Relaxed structures from a DFT study of CH3N(CH2)NH2 adsorbed on Mo(110)

They can include metastable forms and reference structures, such as a clean host or a free molecule. Learned potentials proposed many of the starting structures, and made any amorphous part.

A slab (C2H7Mo64N2), relaxed in rev-vdW-DF2 with the first 32 atoms held:
75
Lattice="10.9074 0 0 -3.6358 10.2836 0 0 0 25" pbc="T T F"
Mo 0 0 6
Mo 2.727 0 6
Mo 5.454 0 6
Mo 8.181 0 6
Mo -0.909 2.571 6
Mo 1.818 2.571 6
Mo 4.545 2.571 6
Mo 7.272 2.571 6
Mo -1.818 5.142 6
Mo 0.909 5.142 6
Mo 3.636 5.142 6
Mo 6.363 5.142 6
Mo -2.727 7.713 6
Mo 0 7.713 6
Mo 2.727 7.713 6
Mo 5.454 7.713 6
Mo 0.909 1.285 8.226
Mo 3.636 1.285 8.226
Mo 6.363 1.285 8.226
Mo 9.089 1.285 8.226
Mo 0 3.856 8.226
Mo 2.727 3.856 8.226
Mo 5.454 3.856 8.226
Mo 8.181 3.856 8.226
Mo -0.909 6.427 8.226
Mo 1.818 6.427 8.226
Mo 4.545 6.427 8.226
Mo 7.272 6.427 8.226
Mo -1.818 8.998 8.226
Mo 0.909 8.998 8.226
Mo 3.636 8.998 8.226
Mo 6.363 8.998 8.226
Mo 0.003 0.001 10.449
Mo 7.281 2.59 10.44
Mo -0.008 7.692 10.444
Mo 8.172 0.004 10.472
Mo -0.907 2.573 10.462
Mo 1.825 2.568 10.461
Mo 4.553 2.569 10.465
Mo -1.819 5.142 10.466
Mo 0.91 5.141 10.464
Mo 3.635 5.138 10.458
Mo 6.36 5.143 10.463
Mo 2.723 7.707 10.465
Mo 5.44 7.72 10.46
Mo 8.177 7.714 10.462
Mo -0.901 10.282 10.466
Mo 1.828 10.278 10.477
Mo 0.927 1.269 12.604
Mo 3.618 1.264 12.645
Mo 6.365 1.315 12.639
Mo 9.114 1.304 12.575
Mo 2.741 3.846 12.602
Mo -0.002 3.862 12.602
Mo 5.451 3.861 12.597
Mo 8.181 3.869 12.608
Mo -0.905 6.419 12.606
Mo 1.812 6.426 12.603
Mo 4.527 6.442 12.609
Mo 7.278 6.422 12.598
Mo -1.856 8.998 12.587
Mo 0.902 8.974 12.603
Mo 6.362 9.02 12.608
Mo 3.709 8.952 12.701
C 4.698 0.2 14.424
N 6.114 0.586 14.746
H 0.881 9.429 14.791
N 3.289 9.667 14.834
H 4.015 0.814 15.046
H 4.231 9.951 15.139
H 2.89 9.009 15.526
H 5.629 2.321 15.809
C 6.259 1.432 15.944
H 7.306 1.759 16.025
H 5.95 0.878 16.849

A slab (C2H7Mo64N2), relaxed in rev-vdW-DF2 with the first 32 atoms held:
75
Lattice="10.9074 0 0 -3.6358 10.2836 0 0 0 25" pbc="T T F"
Mo 0 0 6
Mo 2.727 0 6
Mo 5.454 0 6
Mo 8.181 0 6
Mo -0.909 2.571 6
Mo 1.818 2.571 6
Mo 4.545 2.571 6
Mo 7.272 2.571 6
Mo -1.818 5.142 6
Mo 0.909 5.142 6
Mo 3.636 5.142 6
Mo 6.363 5.142 6
Mo -2.727 7.713 6
Mo 0 7.713 6
Mo 2.727 7.713 6
Mo 5.454 7.713 6
Mo 0.909 1.285 8.226
Mo 3.636 1.285 8.226
Mo 6.363 1.285 8.226
Mo 9.089 1.285 8.226
Mo 0 3.856 8.226
Mo 2.727 3.856 8.226
Mo 5.454 3.856 8.226
Mo 8.181 3.856 8.226
Mo -0.909 6.427 8.226
Mo 1.818 6.427 8.226
Mo 4.545 6.427 8.226
Mo 7.272 6.427 8.226
Mo -1.818 8.998 8.226
Mo 0.909 8.998 8.226
Mo 3.636 8.998 8.226
Mo 6.363 8.998 8.226
Mo 8.191 0.026 10.437
Mo 0.896 5.121 10.436
Mo 8.18 7.712 10.448
Mo 0.004 -0.001 10.462
Mo 5.461 0.005 10.467
Mo -0.907 2.572 10.466
Mo 1.821 2.57 10.464
Mo 4.547 2.576 10.459
Mo 7.27 2.571 10.463
Mo 3.626 5.145 10.467
Mo 6.354 5.145 10.462
Mo 9.086 5.139 10.461
Mo 0.008 7.709 10.467
Mo 2.719 7.722 10.483
Mo 5.444 7.717 10.47
Mo -0.894 10.277 10.461
Mo 0.903 1.291 12.599
Mo 3.654 1.273 12.608
Mo 6.375 1.277 12.601
Mo 9.08 1.288 12.606
Mo -0.001 3.839 12.606
Mo 8.183 3.848 12.599
Mo 2.73 3.853 12.596
Mo 5.438 3.874 12.605
Mo -0.934 6.408 12.58
Mo 1.796 6.399 12.619
Mo 4.59 6.447 12.646
Mo 7.267 6.446 12.607
Mo -1.806 8.977 12.606
Mo 3.645 9.005 12.62
Mo 6.399 9.004 12.586
Mo 0.845 9.041 12.704
C 3.537 7.58 14.46
N 2.133 7.144 14.741
H 4.2 6.741 14.808
N 1.304 8.338 14.822
H 3.816 8.422 15.135
H 0.374 8.048 15.158
H 1.712 9.012 15.492
H 2.607 5.412 15.817
C 1.985 6.308 15.948
H 0.936 5.992 16.041
H 2.306 6.867 16.846

A slab (C2H7Mo64N2), relaxed in rev-vdW-DF2 with the first 32 atoms held:
75
Lattice="10.9074 0 0 -3.6358 10.2836 0 0 0 25" pbc="T T F"
Mo 0 0 6
Mo 2.727 0 6
Mo 5.454 0 6
Mo 8.181 0 6
Mo -0.909 2.571 6
Mo 1.818 2.571 6
Mo 4.545 2.571 6
Mo 7.272 2.571 6
Mo -1.818 5.142 6
Mo 0.909 5.142 6
Mo 3.636 5.142 6
Mo 6.363 5.142 6
Mo -2.727 7.713 6
Mo 0 7.713 6
Mo 2.727 7.713 6
Mo 5.454 7.713 6
Mo 0.909 1.285 8.226
Mo 3.636 1.285 8.226
Mo 6.363 1.285 8.226
Mo 9.089 1.285 8.226
Mo 0 3.856 8.226
Mo 2.727 3.856 8.226
Mo 5.454 3.856 8.226
Mo 8.181 3.856 8.226
Mo -0.909 6.427 8.226
Mo 1.818 6.427 8.226
Mo 4.545 6.427 8.226
Mo 7.272 6.427 8.226
Mo -1.818 8.998 8.226
Mo 0.909 8.998 8.226
Mo 3.636 8.998 8.226
Mo 6.363 8.998 8.226
Mo 1.819 2.571 10.44
Mo 4.544 2.569 10.45
Mo 6.359 5.143 10.441
Mo 5.453 -0.001 10.466
Mo 8.181 0 10.47
Mo 7.267 2.568 10.462
Mo 9.989 2.567 10.472
Mo -1.804 5.143 10.482
Mo 3.636 5.142 10.451
Mo 0.902 5.151 10.47
Mo -2.713 7.705 10.464
Mo 0.001 7.724 10.455
Mo 2.729 7.718 10.467
Mo 5.455 7.717 10.459
Mo -0.908 10.281 10.454
Mo 7.268 10.282 10.468
Mo 0.934 1.266 12.597
Mo 3.618 1.28 12.593
Mo 6.336 1.265 12.591
Mo 0.12 3.797 12.628
Mo 5.445 3.847 12.595
Mo 2.736 3.864 12.604
Mo 8.104 3.852 12.621
Mo 4.557 6.43 12.599
Mo 7.258 6.405 12.593
Mo 1.847 6.457 12.572
Mo -1.802 8.954 12.612
Mo 0.905 8.987 12.612
Mo 3.645 9.005 12.614
Mo 6.356 9.023 12.602
Mo 9.117 1.314 12.656
Mo -0.991 6.409 12.711
C 9.085 3.304 14.555
N -0.537 4.05 14.753
N -0.794 5.493 14.823
H 9.307 2.254 14.866
H 0.047 5.921 15.235
H 8.321 3.66 15.286
H -1.594 5.672 15.454
H 0.454 2.538 15.806
C 0.244 3.609 15.925
H 1.202 4.148 15.951
H -0.331 3.782 16.854

A slab (C2H7Mo64N2), relaxed in rev-vdW-DF2 with the first 32 atoms held:
75
Lattice="10.9074 0 0 -3.6358 10.2836 0 0 0 25" pbc="T T F"
Mo 0 0 6
Mo 2.727 0 6
Mo 5.454 0 6
Mo 8.181 0 6
Mo -0.909 2.571 6
Mo 1.818 2.571 6
Mo 4.545 2.571 6
Mo 7.272 2.571 6
Mo -1.818 5.142 6
Mo 0.909 5.142 6
Mo 3.636 5.142 6
Mo 6.363 5.142 6
Mo -2.727 7.713 6
Mo 0 7.713 6
Mo 2.727 7.713 6
Mo 5.454 7.713 6
Mo 0.909 1.285 8.226
Mo 3.636 1.285 8.226
Mo 6.363 1.285 8.226
Mo 9.089 1.285 8.226
Mo 0 3.856 8.226
Mo 2.727 3.856 8.226
Mo 5.454 3.856 8.226
Mo 8.181 3.856 8.226
Mo -0.909 6.427 8.226
Mo 1.818 6.427 8.226
Mo 4.545 6.427 8.226
Mo 7.272 6.427 8.226
Mo -1.818 8.998 8.226
Mo 0.909 8.998 8.226
Mo 3.636 8.998 8.226
Mo 6.363 8.998 8.226
Mo 9.996 2.573 10.441
Mo 0 7.712 10.441
Mo 2.727 0.01 10.472
Mo 5.454 0.003 10.467
Mo 1.819 2.576 10.461
Mo 4.545 2.57 10.47
Mo 7.268 2.568 10.459
Mo -1.818 5.142 10.451
Mo 0.91 5.143 10.45
Mo 3.636 5.142 10.466
Mo 6.359 5.138 10.467
Mo 2.73 7.713 10.455
Mo 5.443 7.708 10.454
Mo 8.17 7.716 10.47
Mo 4.556 10.272 10.464
Mo 7.275 10.27 10.481
Mo 6.338 1.282 12.602
Mo 9.106 1.305 12.593
Mo 0.886 1.357 12.623
Mo 5.45 3.845 12.614
Mo 8.182 3.843 12.599
Mo 0.006 3.866 12.595
Mo 2.737 3.887 12.591
Mo -0.914 6.416 12.604
Mo 1.817 6.445 12.593
Mo 4.553 6.434 12.612
Mo 7.253 6.389 12.572
Mo -1.724 8.905 12.63
Mo 0.933 8.982 12.597
Mo 3.682 8.998 12.612
Mo 3.618 1.25 12.655
Mo 6.351 9.08 12.71
C 1.722 0.612 14.559
N 7.273 9.195 14.821
N -2.188 9.434 14.755
H 2.785 0.753 14.868
H 7.149 8.26 15.232
H 1.131 1.214 15.29
H 6.834 9.891 15.448
H -0.435 8.999 15.814
C -1.515 8.843 15.929
H -1.707 7.761 15.953
H -1.872 9.327 16.857

A slab (C2H7Mo64N2), relaxed in rev-vdW-DF2 with the first 32 atoms held:
75
Lattice="10.9074 0 0 -3.6358 10.2836 0 0 0 25" pbc="T T F"
Mo 0 0 6
Mo 2.727 0 6
Mo 5.454 0 6
Mo 8.181 0 6
Mo -0.909 2.571 6
Mo 1.818 2.571 6
Mo 4.545 2.571 6
Mo 7.272 2.571 6
Mo -1.818 5.142 6
Mo 0.909 5.142 6
Mo 3.636 5.142 6
Mo 6.363 5.142 6
Mo -2.727 7.713 6
Mo 0 7.713 6
Mo 2.727 7.713 6
Mo 5.454 7.713 6
Mo 0.909 1.285 8.226
Mo 3.636 1.285 8.226
Mo 6.363 1.285 8.226
Mo 9.089 1.285 8.226
Mo 0 3.856 8.226
Mo 2.727 3.856 8.226
Mo 5.454 3.856 8.226
Mo 8.181 3.856 8.226
Mo -0.909 6.427 8.226
Mo 1.818 6.427 8.226
Mo 4.545 6.427 8.226
Mo 7.272 6.427 8.226
Mo -1.818 8.998 8.226
Mo 0.909 8.998 8.226
Mo 3.636 8.998 8.226
Mo 6.363 8.998 8.226
Mo 0.917 5.151 10.445
Mo 2.726 0.001 10.455
Mo 5.453 0.001 10.465
Mo 1.81 2.582 10.463
Mo 4.545 2.572 10.454
Mo 7.275 2.566 10.469
Mo 9.994 2.574 10.474
Mo -1.805 5.137 10.472
Mo 3.637 5.142 10.461
Mo 6.367 5.142 10.456
Mo -2.727 7.71 10.459
Mo 0.001 7.714 10.464
Mo 2.728 7.716 10.467
Mo 5.455 7.714 10.462
Mo 4.544 10.274 10.456
Mo 7.267 10.281 10.467
Mo 0.955 1.248 12.586
Mo 3.633 1.286 12.604
Mo 6.328 1.279 12.587
Mo 9.117 1.295 12.645
Mo 5.46 3.846 12.596
Mo 8.139 3.84 12.634
Mo 2.717 3.862 12.592
Mo -0.915 6.441 12.587
Mo 1.826 6.437 12.598
Mo 4.549 6.429 12.597
Mo 7.279 6.419 12.6
Mo -1.818 8.992 12.606
Mo 0.91 8.991 12.601
Mo 3.646 8.998 12.606
Mo 6.363 9.013 12.603
Mo 0.032 3.83 12.691
C 9.131 2.922 14.475
H 9.19 1.824 14.744
N -0.465 3.544 14.849
H -1.435 5.293 15.036
H 8.344 3.303 15.161
H 0.519 1.722 15.254
H 0.13 5.331 15.531
N -0.735 4.773 15.6
C 0.357 2.699 15.739
H 1.332 3.18 15.895
H -0.163 2.566 16.702
